Relaxed point defects in TiSi9N16Ge2 (Pm)

Each is one defect in a periodic cell, named by the atoms that it adds and removes. Nearby atoms may have rearranged, and its site needn't be the most stable one. Unless it was free, the lattice is the bulk crystal's, which may come from another functional.

N in place of one Ti atom (Ge8N65Si36Ti3, charge -2, atomic moments summing to 0.7 μB), loosely relaxed in r2SCAN:
112
Lattice="3.8757 5.908 -6.6696 3.8757 -5.908 -6.6696 -11.7281 0 -6.6543" pbc="T T T"
Si -3.752 0.021 -17.163
N 3.727 -0.006 -15.552
N -1.051 -0.016 -15.529
N -6.518 -1.445 -15.376
N -3.873 0.005 -15.332
Ti -5.532 2.653 -14.966
Ti -5.601 -2.872 -14.927
Si 2.133 -0.019 -14.892
Si -2.443 -2.975 -14.503
N -4.877 0.581 -14.469
Si -2.438 2.96 -14.52
Si -2.381 -0.017 -14.421
Si 5.083 0.017 -14.442
N -2.379 -1.509 -13.518
N -2.374 1.493 -13.527
N 2.182 -0.032 -13.163
N -5.082 0.074 -13.151
N -5.325 -2.984 -12.993
N -5.387 2.968 -12.985
Si 2.216 1.463 -12.26
Si -5.268 -1.479 -12.21
Si 2.307 -1.482 -12.177
Si -5.337 -4.443 -12.081
Si -5.287 1.525 -12.102
Si -5.372 4.434 -12.083
Si -2.312 -4.445 -11.792
Si -2.299 -1.495 -11.78
Si -2.301 1.481 -11.783
Si -2.331 4.428 -11.798
Ge 5.448 -1.466 -11.732
Ge 5.402 1.501 -11.52
N -1.485 -2.973 -11.319
N -1.492 -0.008 -11.34
N 6.471 -0.007 -11.345
N 3.561 1.443 -11.268
N -1.497 2.964 -11.327
N 3.692 -1.482 -11.154
N -6.71 -1.419 -11.218
N -6.745 1.47 -11.16
N -6.748 -4.449 -11.051
N -3.903 -4.444 -11.086
N -3.905 -1.461 -11.119
N 0.9 -1.486 -11.121
N -3.893 1.479 -11.074
N 0.856 1.472 -11.148
N -3.925 4.423 -11.094
N -6.771 4.471 -11.02
Si -7.51 -2.917 -10.682
Si 0.11 -2.966 -10.596
Si -7.529 0.008 -10.634
Si 0.09 -0.01 -10.618
Si -7.539 2.955 -10.601
Si 0.09 2.954 -10.611
Si -4.126 -4.438 -9.376
Si -4.121 -1.476 -9.397
Si -4.108 1.469 -9.355
Ge 3.422 1.462 -9.445
N 5.217 1.628 -9.428
Si -4.125 4.409 -9.379
Ge 3.53 -1.481 -9.3
N -7.631 -2.932 -8.959
N -4.891 -2.952 -8.866
N -0.159 -2.97 -8.883
N -7.626 -0.019 -8.931
N -4.89 -0.006 -8.855
N -0.16 0 -8.902
N -7.629 2.941 -8.907
N -0.16 2.95 -8.892
N 2.555 -2.959 -8.816
N 2.592 -0.003 -8.782
N -4.889 2.937 -8.842
N 2.585 2.94 -8.784
N -2.554 -4.447 -8.664
N -2.541 -1.477 -8.694
N -10.435 1.449 -8.7
N -2.547 4.414 -8.681
N -10.383 -1.551 -8.633
N -2.539 1.465 -8.642
Si -1.751 -2.958 -8.223
Ti -9.432 -0.044 -8.21
Si -1.738 -0.013 -8.199
Si -1.741 2.946 -8.196
Si 1.197 -2.99 -7.784
Si -6.315 -0.009 -7.84
Si 1.194 -0.003 -7.829
Si 1.194 2.958 -7.813
N -6.306 -1.482 -6.877
N 1.189 -1.472 -6.925
N -6.296 1.46 -6.868
N 1.203 1.473 -6.91
N 1.213 4.423 -6.896
N 1.224 -4.437 -6.847
N -1.683 -2.946 -6.491
N -1.616 -0.018 -6.458
N -1.625 2.944 -6.458
N -9.22 -0.005 -6.303
Si -1.553 -1.497 -5.506
Si -1.565 1.464 -5.514
Ge 1.6 -1.476 -5.123
Ge 1.57 1.48 -5.089
N 2.663 -2.915 -4.789
N -5.361 -0.014 -4.665
N 2.558 0.009 -4.601
N 2.565 2.948 -4.609
N -0.147 -1.513 -4.485
N -2.964 1.464 -4.45
N -0.178 1.458 -4.492
N -2.957 -1.488 -4.444
Si -3.768 -0.013 -3.932
Ge -0.42 1.468 -2.665
Ge -0.353 -1.507 -2.644
N -1.291 -0.028 -2.125

N in place of one Si atom (Ge8N65Si35Ti4, charge +1), loosely relaxed in r2SCAN:
112
Lattice="3.8757 5.908 -6.6696 3.8757 -5.908 -6.6696 -11.7281 0 -6.6543" pbc="T T T"
N -3.199 0 -17.1
N -3.578 0 -15.798
N 3.738 0 -15.571
N -0.937 -0.001 -15.504
N -6.595 -1.475 -15.331
N -6.597 1.475 -15.331
Ti -5.504 0.002 -15.159
Si 2.159 -0.002 -14.874
Ti -5.598 -2.953 -14.834
Ti -5.595 2.95 -14.835
Si -2.419 -2.948 -14.502
Si -2.327 -0.002 -14.502
Si 5.075 -0.001 -14.486
Si -2.418 2.948 -14.5
N -2.435 -1.466 -13.563
N -2.436 1.464 -13.564
N -5.324 -0.003 -13.1
N 2.265 -0.002 -13.137
N -5.438 -3.01 -12.921
N -5.438 3.006 -12.921
Si 2.287 -1.485 -12.202
Si 2.286 1.481 -12.202
Si -5.249 -4.495 -12.102
Si -5.336 -1.463 -12.119
Si -5.337 1.459 -12.12
Si -5.249 4.491 -12.101
Si -2.275 -4.432 -11.811
Si -2.313 -1.474 -11.804
Si -2.313 1.472 -11.805
Si -2.275 4.429 -11.81
Ge 5.419 -1.438 -11.728
Ge 5.419 1.434 -11.728
N -1.475 -2.949 -11.361
N -1.488 -0.001 -11.36
N -1.474 2.947 -11.361
N 3.662 -1.528 -11.167
N 3.662 1.522 -11.167
N -3.869 -4.45 -11.088
N -6.77 -1.51 -11.114
N -3.913 -1.48 -11.118
N 0.905 -1.475 -11.127
N -6.77 1.505 -11.113
N -3.914 1.476 -11.118
N 0.904 1.472 -11.127
N -3.87 4.446 -11.088
N -6.684 -4.687 -10.984
N -6.682 4.687 -10.982
N 6.224 -0.002 -10.947
Si -7.575 -3.001 -10.566
Si 0.11 -2.953 -10.621
Si -7.541 -0.002 -10.614
Si 0.094 -0.001 -10.624
Si -7.575 2.996 -10.567
Si 0.111 2.951 -10.62
Si -4.067 -4.425 -9.364
Si -4.114 -1.478 -9.393
Ge 3.417 -1.48 -9.367
Si -4.115 1.475 -9.394
Ge 3.416 1.478 -9.367
Si -4.068 4.423 -9.364
N -7.677 -3.006 -8.869
N -4.907 -2.965 -8.886
N -0.143 -2.953 -8.898
N -7.634 0 -8.907
N -4.898 -0.001 -8.876
N -0.168 -0.001 -8.903
N -7.678 3.007 -8.87
N -4.908 2.962 -8.887
N -0.143 2.951 -8.898
N 2.589 -2.966 -8.779
N 2.56 -0.001 -8.807
N 2.589 2.964 -8.778
N -2.509 -4.426 -8.662
N -10.431 -1.497 -8.738
N -2.548 -1.482 -8.673
N -10.431 1.493 -8.738
N -2.548 1.479 -8.674
N -2.51 4.423 -8.662
Ti -9.43 -0.002 -8.294
Si -1.726 -2.946 -8.211
Si -1.752 -0.001 -8.214
Si -1.726 2.943 -8.211
Si 1.193 -2.967 -7.808
Si -6.292 -0.001 -7.835
Si 1.172 -0.001 -7.822
Si 1.192 2.965 -7.807
N 1.242 -4.445 -6.896
N -6.304 -1.482 -6.885
N 1.238 -1.479 -6.915
N -6.304 1.482 -6.886
N 1.237 1.477 -6.915
N 1.241 4.444 -6.896
N -1.612 -2.952 -6.477
N -1.611 -0.002 -6.476
N -1.613 2.948 -6.477
N -9.171 -0.002 -6.382
Si -1.558 -1.48 -5.537
Si -1.557 1.476 -5.537
Ge 1.601 -1.494 -5.104
Ge 1.601 1.491 -5.104
N -5.328 -0.002 -4.698
N 2.583 -2.999 -4.632
N 2.545 -0.002 -4.559
N 2.585 2.997 -4.634
N -0.152 -1.478 -4.519
N -0.152 1.472 -4.519
N -2.937 -1.482 -4.447
N -2.937 1.48 -4.447
Si -3.748 -0.001 -3.951
Ge -0.436 -1.481 -2.72
Ge -0.436 1.477 -2.72
N -1.277 -0.001 -2.125

N in place of one Si atom (Ge8N65Si35Ti4, charge -1), loosely relaxed in r2SCAN:
112
Lattice="3.8757 5.908 -6.6696 3.8757 -5.908 -6.6696 -11.7281 0 -6.6543" pbc="T T T"
N -3.451 0.299 -17.102
N -3.582 0.186 -15.772
N -0.932 0.011 -15.523
N 3.734 -0.002 -15.549
N -6.637 -1.557 -15.276
Ti -5.536 -0.048 -15.289
N -6.614 1.464 -15.311
Ti -5.56 -2.994 -14.869
Si 2.142 0 -14.866
Ti -5.554 2.925 -14.881
Si -2.418 -2.921 -14.541
Si 5.069 -0.021 -14.456
Si -2.328 0.063 -14.523
Si -2.4 2.991 -14.509
N -2.422 -1.431 -13.595
N -2.385 1.512 -13.56
N -5.27 -0.028 -13.162
N 2.247 -0.002 -13.123
N -5.348 -3.004 -12.969
N -5.247 2.93 -13.032
Si -5.311 -1.457 -12.177
Si 2.264 -1.491 -12.189
Si -5.307 1.417 -12.184
Si 2.269 1.487 -12.189
Si -5.265 -4.471 -12.064
Si -5.276 4.395 -12.086
Si -2.267 -4.418 -11.831
Si -2.312 -1.456 -11.836
Si -2.306 1.498 -11.812
Si -2.266 4.455 -11.817
Ge 5.393 -1.494 -11.687
Ge 5.399 1.421 -11.68
N -1.464 -2.931 -11.381
N -1.487 0.014 -11.368
N -1.46 2.969 -11.358
N 3.617 -1.594 -11.156
N -6.751 -1.477 -11.166
N -6.762 1.447 -11.195
N 3.628 1.56 -11.157
N -3.835 -4.434 -11.099
N -3.901 -1.472 -11.133
N 0.885 -1.467 -11.117
N -3.902 1.467 -11.128
N 0.89 1.477 -11.115
N -6.613 4.31 -11.115
N -3.836 4.439 -11.11
N -6.566 -4.419 -10.888
N 5.968 -0.041 -10.805
Si -7.51 2.98 -10.658
Si -7.51 -2.946 -10.591
Si 0.098 -2.945 -10.611
Si -7.532 -0.001 -10.647
Si 0.079 0.005 -10.618
Si 0.105 2.958 -10.605
Si -4.075 -4.413 -9.389
Si -4.106 -1.466 -9.41
Ge 3.41 -1.513 -9.351
Si -4.111 1.485 -9.41
Ge 3.418 1.461 -9.352
Si -4.085 4.431 -9.405
N -0.154 -2.961 -8.887
N -7.638 -2.9 -8.889
N -4.864 -2.938 -8.862
N -7.633 0.031 -8.928
N -4.887 0.009 -8.89
N -0.17 -0.004 -8.895
N -7.656 3.016 -8.921
N -4.87 2.961 -8.869
N -0.15 2.955 -8.883
N 2.564 -2.998 -8.772
N 2.55 -0.023 -8.803
N 2.575 2.947 -8.766
N -2.514 -4.423 -8.655
N -10.438 -1.498 -8.695
N -2.538 -1.47 -8.679
N -10.441 1.433 -8.697
N -2.54 1.478 -8.68
N -2.52 4.431 -8.662
Si -1.741 -2.942 -8.205
Ti -9.414 -0.029 -8.21
Si -1.753 0.004 -8.208
Si -1.743 2.951 -8.209
Si -6.289 0.026 -7.855
Si 1.181 -2.991 -7.791
Si 1.169 -0.019 -7.813
Si 1.186 2.949 -7.79
N 1.235 -4.465 -6.863
N 1.218 -1.5 -6.904
N -6.264 -1.444 -6.89
N -6.283 1.507 -6.905
N 1.214 1.457 -6.904
N 1.23 4.423 -6.867
N -1.633 -2.945 -6.468
N -1.624 -0.002 -6.466
N -1.638 2.943 -6.471
N -9.171 -0.015 -6.318
Si -1.559 -1.477 -5.516
Si -1.566 1.475 -5.519
Ge 1.598 -1.519 -5.085
Ge 1.586 1.456 -5.083
N -5.305 0.02 -4.702
N 2.58 -3.01 -4.592
N 2.546 -0.031 -4.586
N 2.54 2.938 -4.583
N -0.158 -1.479 -4.498
N -0.17 1.44 -4.499
N -2.938 -1.477 -4.427
N -2.944 1.489 -4.43
Si -3.749 0.007 -3.932
Ge -0.424 -1.498 -2.687
Ge -0.429 1.449 -2.69
N -1.299 -0.025 -2.113

N in place of one Si atom (Ge8N65Si35Ti4, charge -3), loosely relaxed in r2SCAN:
112
Lattice="3.8757 5.908 -6.6696 3.8757 -5.908 -6.6696 -11.7281 0 -6.6543" pbc="T T T"
N -2.388 -0.982 -16.533
N -3.337 -0.351 -15.736
Ti -5.261 0.011 -15.674
N 3.709 0.007 -15.563
N -6.504 -1.423 -15.473
N -6.537 1.487 -15.391
N -0.781 0.132 -15.152
Ti -5.502 -2.859 -14.87
Si 2.088 -0.001 -14.902
Ti -5.569 2.957 -14.905
Si -2.436 -2.978 -14.484
Si 5.055 0.022 -14.491
Si -2.462 2.953 -14.492
Si -2.3 -0.001 -14.361
N -2.378 -1.515 -13.485
N -2.488 1.499 -13.502
N -5.214 0.006 -13.155
N 2.234 0.017 -13.149
N -5.205 -2.926 -13.02
N -5.345 2.953 -13.013
Si 2.269 -1.468 -12.212
Si -5.302 -1.407 -12.188
Si -5.328 1.41 -12.197
Si 2.279 1.496 -12.202
Si -5.326 4.424 -12.11
Si -5.352 -4.395 -12.042
Si -2.342 -4.441 -11.765
Si -2.337 -1.492 -11.758
Si -2.369 1.49 -11.763
Si -2.361 4.438 -11.763
Ge 5.425 -1.455 -11.732
Ge 5.434 1.481 -11.725
N -1.497 -2.966 -11.303
N -1.514 0.011 -11.335
N -1.515 2.961 -11.328
N -6.721 -4.298 -11.181
N 3.641 -1.522 -11.191
N -6.774 -1.448 -11.2
N -6.796 1.405 -11.215
N 3.647 1.534 -11.178
N -3.922 -1.462 -11.068
N 0.879 -1.463 -11.141
N -3.952 1.489 -11.077
N 0.878 1.492 -11.14
N -3.94 4.454 -11.064
N -3.903 -4.44 -11.028
N 6.213 0.007 -11.044
N -6.683 4.258 -11.04
Si -7.501 -2.98 -10.674
Si 0.09 -2.946 -10.618
Si -7.55 -0.033 -10.646
Si 0.072 0.015 -10.635
Si -7.558 2.848 -10.633
Si 0.07 2.966 -10.622
Si -4.127 -1.458 -9.357
Ge 3.495 -1.445 -9.368
Si -4.132 1.487 -9.356
Ge 3.485 1.5 -9.354
Si -4.339 4.518 -9.357
Si -4.086 -4.383 -9.3
N -7.655 -3.005 -8.922
N -0.114 -2.92 -8.892
N -7.645 -0.047 -8.924
N -0.151 0.016 -8.908
N -7.623 2.822 -8.922
N -0.17 2.976 -8.9
N -4.875 -2.915 -8.777
N 2.617 -2.922 -8.777
N -4.896 0.007 -8.812
N 2.585 0.022 -8.81
N -4.862 2.918 -8.762
N 2.571 2.971 -8.8
N -2.463 -4.373 -8.697
N -2.524 -1.454 -8.673
N -10.464 -1.435 -8.681
N -10.419 1.531 -8.684
N -2.529 1.481 -8.689
N -2.587 4.443 -8.708
Si -1.707 -2.921 -8.219
Ti -9.426 0.036 -8.196
Si -1.74 0.022 -8.22
Si -1.788 2.993 -8.243
Si 1.223 -2.934 -7.811
Si -6.333 -0.009 -7.812
Si 1.196 0.016 -7.835
Si 1.177 2.977 -7.825
N 1.238 -4.416 -6.905
N 1.227 -1.453 -6.911
N 1.209 1.491 -6.925
N 1.231 4.455 -6.91
N -6.343 -1.482 -6.849
N -6.324 1.457 -6.84
N -1.624 -2.929 -6.476
N -1.626 0.017 -6.474
N -1.647 2.963 -6.489
N -9.189 0.009 -6.315
Si -1.587 -1.461 -5.528
Si -1.583 1.496 -5.531
Ge 1.558 -1.474 -5.078
Ge 1.559 1.48 -5.098
N -5.367 -0.007 -4.666
N 2.514 -2.932 -4.567
N 2.508 0.005 -4.57
N 2.545 2.947 -4.643
N -2.979 -1.469 -4.459
N -0.202 -1.449 -4.505
N -2.971 1.485 -4.453
N -0.193 1.483 -4.505
Si -3.794 0.007 -3.944
Ge -0.43 -1.453 -2.687
Ge -0.388 1.504 -2.677
N -1.312 0.034 -2.149

N in place of one Si atom (Ge8N65Si35Ti4, charge -2, atomic moments summing to 0.7 μB), loosely relaxed in r2SCAN:
112
Lattice="3.8757 5.908 -6.6696 3.8757 -5.908 -6.6696 -11.7281 0 -6.6543" pbc="T T T"
N -2.438 -0.902 -16.58
N -3.316 -0.323 -15.749
Ti -5.331 -0.015 -15.593
N 3.721 0.009 -15.564
N -6.525 -1.441 -15.433
N -6.534 1.456 -15.401
N -0.761 0.116 -15.178
Ti -5.55 -2.924 -14.857
Si 2.11 0.014 -14.896
Ti -5.562 2.944 -14.915
Si -2.451 -2.967 -14.473
Si 5.059 0.015 -14.483
Si -2.451 2.956 -14.492
Si -2.264 0.009 -14.358
N -2.397 -1.5 -13.489
N -2.483 1.501 -13.507
N -5.227 0.003 -13.171
N 2.244 0.019 -13.148
N -5.217 -2.934 -13.023
N -5.355 2.953 -13.018
Si 2.271 -1.465 -12.211
Si -5.306 -1.411 -12.185
Si -5.331 1.413 -12.198
Si 2.285 1.5 -12.204
Si -5.313 4.415 -12.11
Si -5.352 -4.403 -12.04
Si -2.336 -4.434 -11.766
Si -2.336 -1.485 -11.755
Si -2.364 1.495 -11.763
Si -2.345 4.443 -11.771
Ge 5.423 -1.452 -11.731
Ge 5.449 1.462 -11.715
N -1.495 -2.958 -11.311
N -1.512 0.016 -11.34
N -1.51 2.964 -11.332
N -6.725 -4.305 -11.178
N 3.645 -1.525 -11.186
N -6.775 -1.443 -11.199
N -6.798 1.423 -11.204
N 3.659 1.532 -11.179
N -3.927 -1.457 -11.075
N 0.882 -1.46 -11.142
N -3.955 1.492 -11.087
N 0.884 1.495 -11.144
N -3.931 4.454 -11.068
N -3.904 -4.44 -11.036
N 6.209 -0.009 -10.987
N -6.706 4.296 -11.032
Si -7.505 -2.979 -10.675
Si 0.093 -2.942 -10.619
Si -7.558 -0.027 -10.644
Si 0.077 0.018 -10.638
Si -7.587 2.859 -10.631
Si 0.079 2.969 -10.627
Si -4.125 -1.45 -9.36
Ge 3.47 -1.461 -9.372
Si -4.14 1.503 -9.364
Ge 3.471 1.486 -9.364
Si -4.071 -4.373 -9.308
Si -4.241 4.51 -9.349
N -7.651 -3.014 -8.92
N -0.111 -2.917 -8.893
N -7.65 -0.034 -8.92
N -0.155 0.02 -8.912
N -7.66 2.876 -8.912
N -0.157 2.975 -8.902
N -4.873 -2.912 -8.784
N 2.618 -2.938 -8.767
N -4.9 0.019 -8.82
N 2.584 0.01 -8.805
N -4.893 2.952 -8.787
N 2.587 2.96 -8.784
N -2.453 -4.368 -8.704
N -10.459 -1.46 -8.688
N -2.523 -1.448 -8.68
N -10.439 1.49 -8.686
N -2.539 1.493 -8.692
N -2.551 4.446 -8.708
Si -1.703 -2.913 -8.219
Ti -9.431 0.007 -8.191
Si -1.743 0.029 -8.223
Si -1.766 2.986 -8.24
Si 1.219 -2.944 -7.804
Si -6.33 -0.001 -7.814
Si 1.188 0.008 -7.834
Si 1.184 2.97 -7.819
N 1.25 -4.425 -6.894
N -6.346 -1.477 -6.856
N 1.231 -1.459 -6.91
N 1.21 1.482 -6.926
N 1.238 4.448 -6.903
N -6.334 1.468 -6.846
N -1.618 -2.926 -6.477
N -1.626 0.021 -6.479
N -1.64 2.967 -6.49
N -9.193 -0.001 -6.31
Si -1.583 -1.456 -5.532
Si -1.585 1.497 -5.536
Ge 1.561 -1.479 -5.081
Ge 1.553 1.474 -5.105
N -5.36 0.001 -4.675
N 2.512 -2.938 -4.551
N 2.507 0.005 -4.568
N 2.531 2.944 -4.635
N -2.973 -1.466 -4.461
N -0.196 -1.448 -4.506
N -2.968 1.491 -4.455
N -0.194 1.481 -4.509
Si -3.785 0.01 -3.946
Ge -0.433 -1.464 -2.694
Ge -0.412 1.487 -2.69
N -1.313 0.016 -2.146

N in place of one Ge atom (Ge7N65Si36Ti4, charge +1), loosely relaxed in r2SCAN:
112
Lattice="3.8757 5.908 -6.6696 3.8757 -5.908 -6.6696 -11.7281 0 -6.6543" pbc="T T T"
Si -3.651 0.002 -17.265
N -3.757 0.003 -15.554
N -0.995 0.001 -15.489
N -6.536 1.477 -15.358
N -6.578 -1.489 -15.343
Ti -5.684 -3.012 -14.922
Ti -5.532 -0.009 -14.863
Si 2.186 -0.008 -14.895
Ti -5.531 2.962 -14.863
Si 5.169 0.075 -14.567
Si -2.471 -2.953 -14.482
Si -2.414 0.002 -14.472
Si -2.414 2.948 -14.472
N -2.452 -1.477 -13.529
N -2.428 1.475 -13.518
N 2.308 -0.003 -13.157
N -5.376 -2.963 -13.02
N -5.329 0 -12.971
N -5.329 2.947 -12.971
Si 2.33 -1.475 -12.218
Si 2.329 1.474 -12.214
Si -5.316 -4.434 -12.09
Si -5.323 -1.487 -12.083
Si -5.315 1.474 -12.058
Si -5.322 4.435 -12.083
Si -2.317 -4.433 -11.794
Si -2.32 -1.476 -11.786
Ge 5.515 -1.456 -11.823
Si -2.307 1.475 -11.774
Ge 5.485 1.476 -11.757
Si -2.32 4.425 -11.786
N -1.489 -2.951 -11.341
N -1.475 -0.006 -11.33
N -1.474 2.956 -11.33
N 3.762 -1.489 -11.246
N 6.439 0.004 -11.228
N 3.734 1.471 -11.203
N -6.754 -4.433 -11.114
N -3.907 -4.434 -11.082
N -6.775 -1.474 -11.117
N -3.91 -1.491 -11.071
N 0.948 -1.481 -11.137
N -6.775 1.475 -11.1
N -3.899 1.474 -11.056
N 0.938 1.475 -11.139
N -6.775 4.424 -11.117
N -3.91 4.438 -11.071
Si 0.1 -2.951 -10.655
Si -7.526 -2.96 -10.595
Si -7.553 -0.003 -10.589
Si 0.119 -0.001 -10.628
Si -7.553 2.953 -10.589
Si 0.119 2.951 -10.627
Ge 3.492 -1.569 -9.452
Si -4.091 -4.434 -9.352
Ge 3.492 1.477 -9.397
Si -4.106 -1.476 -9.342
Si -4.121 1.475 -9.335
Si -4.105 4.425 -9.342
N 2.684 -3.216 -9.011
N -7.632 -2.959 -8.885
N -0.087 -2.954 -8.92
N -7.726 0.01 -8.875
N -0.117 0.005 -8.892
N 2.622 -0.047 -8.87
N -7.726 2.942 -8.875
N -0.117 2.947 -8.892
N 2.623 3 -8.868
N -4.871 -2.96 -8.819
N -4.92 -0.006 -8.833
N -4.92 2.955 -8.832
N -2.488 -4.434 -8.682
N -10.452 -1.467 -8.674
N -2.511 -1.467 -8.644
N -2.534 1.474 -8.63
N -2.51 4.416 -8.645
Ti -9.558 0.054 -8.251
Si -1.691 -2.951 -8.225
Si -1.706 0.011 -8.194
Si -1.706 2.938 -8.194
Si 1.292 -3.03 -7.896
Si -6.347 -0.004 -7.812
Si 1.252 -0.015 -7.844
Si 1.252 2.967 -7.844
N 1.416 -1.541 -7.003
N 1.417 4.495 -7.004
N 1.341 -4.432 -6.923
N -6.328 -1.48 -6.859
N -6.34 1.476 -6.864
N 1.276 1.476 -6.87
N -1.568 -2.958 -6.487
N -1.533 0.019 -6.443
N -1.535 2.929 -6.443
N -9.25 0.003 -6.349
Si -1.545 -1.485 -5.55
Si -1.584 1.474 -5.461
Ge 1.64 -1.503 -5.153
Ge 1.55 1.475 -5
N -5.366 -0.007 -4.672
N 2.564 -2.962 -4.558
N -0.114 -1.476 -4.577
N -2.928 -1.478 -4.468
N 2.523 -0.009 -4.546
N -3.006 1.475 -4.499
N 2.523 2.959 -4.546
N -0.227 1.471 -4.262
Si -3.776 -0.007 -3.987
Ge -0.382 -1.389 -2.783
N -0.436 1.475 -2.762
N -3.962 -0.002 -2.252
N -1.186 0.26 -2.34
N 0.912 1.475 -2.178

N in place of one Ge atom (Ge7N65Si36Ti4, charge -1), loosely relaxed in r2SCAN:
112
Lattice="3.8757 5.908 -6.6696 3.8757 -5.908 -6.6696 -11.7281 0 -6.6543" pbc="T T T"
Si -3.657 0.002 -17.279
N -3.764 0.008 -15.57
N 3.727 0.004 -15.58
N -1.006 -0.004 -15.507
N -6.569 -1.479 -15.356
N -6.558 1.476 -15.361
Ti -5.529 -2.989 -14.909
Ti -5.559 -0.014 -14.875
Si 2.151 -0.003 -14.87
Ti -5.559 2.966 -14.874
Si 5.118 0.061 -14.567
Si -2.416 -2.952 -14.491
Si -2.429 0 -14.491
Si -2.429 2.952 -14.492
N -2.419 -1.471 -13.532
N -2.417 1.476 -13.531
N 2.279 -0.004 -13.133
N -5.314 -2.969 -12.984
N -5.306 -0.004 -12.977
N -5.306 2.953 -12.977
Si 2.319 -1.483 -12.193
Si 2.321 1.475 -12.193
Si -5.307 -4.433 -12.085
Si -5.309 -1.491 -12.091
Si -5.301 1.475 -12.079
Si -5.31 4.44 -12.092
Si -2.315 -4.433 -11.794
Si -2.315 -1.469 -11.79
Ge 5.501 -1.467 -11.81
Si -2.295 1.475 -11.784
Ge 5.466 1.475 -11.769
Si -2.315 4.42 -11.79
N -1.506 -2.944 -11.337
N -1.468 -0.001 -11.326
N 6.436 0.009 -11.253
N -1.468 2.952 -11.326
N 3.744 -1.51 -11.214
N 3.718 1.474 -11.183
N -6.754 -4.433 -11.121
N -3.896 -4.433 -11.07
N -6.762 -1.487 -11.14
N -3.899 -1.474 -11.074
N 0.923 -1.482 -11.128
N -6.752 1.475 -11.132
N -3.884 1.475 -11.071
N 0.933 1.475 -11.115
N -6.762 4.437 -11.14
N -3.9 4.422 -11.074
Si -7.532 -2.959 -10.609
Si 0.077 -2.95 -10.635
Si -7.531 -0.005 -10.617
Si 0.121 -0.003 -10.602
Si -7.53 2.955 -10.617
Si 0.121 2.954 -10.602
Si -4.104 -4.433 -9.355
Ge 3.488 -1.61 -9.395
Si -4.098 -1.477 -9.354
Si -4.091 1.475 -9.351
Ge 3.465 1.476 -9.37
Si -4.098 4.427 -9.355
N 2.57 -3.203 -9.025
N -10.19 1.477 -8.97
N -7.64 -2.963 -8.9
N -0.148 -2.959 -8.91
N -7.602 -0.025 -8.91
N -0.118 0.004 -8.874
N -0.118 2.949 -8.874
N -7.601 2.978 -8.91
N -4.882 -2.953 -8.837
N 2.608 -0.054 -8.835
N -4.865 0 -8.828
N -4.865 2.95 -8.828
N 2.609 3.008 -8.833
N -10.444 -1.477 -8.687
N -2.529 -4.433 -8.642
N -2.518 -1.474 -8.648
N -2.512 1.475 -8.649
N -2.518 4.424 -8.649
Si -1.724 -2.954 -8.201
Ti -9.406 0.034 -8.24
Si -1.709 0.002 -8.197
Si -1.71 2.948 -8.198
Si 1.244 -3.016 -7.898
Si -6.292 -0.004 -7.822
Si 1.244 0.012 -7.788
Si 1.244 2.941 -7.788
N 1.36 -1.542 -6.985
N 1.359 4.495 -6.985
N 1.259 -4.431 -6.924
N -6.295 -1.484 -6.863
N -6.291 1.476 -6.866
N 1.224 1.477 -6.789
N -1.596 -2.954 -6.464
N -1.598 0.005 -6.455
N -1.599 2.944 -6.456
N -9.19 0.01 -6.315
Si -1.557 -1.475 -5.523
Si -1.653 1.475 -5.504
Ge 1.625 -1.492 -5.139
N -5.382 -0.014 -4.667
Ge 1.468 1.475 -4.738
N 2.56 -2.967 -4.583
N 2.568 -0.022 -4.599
N 2.569 2.972 -4.6
N -2.952 -1.476 -4.459
N -0.132 -1.45 -4.545
N -3.075 1.475 -4.525
N -0.437 1.476 -4.243
Si -3.799 -0.006 -3.966
N -0.787 1.475 -2.921
Ge -0.388 -1.344 -2.725
N -1.309 0.248 -2.356
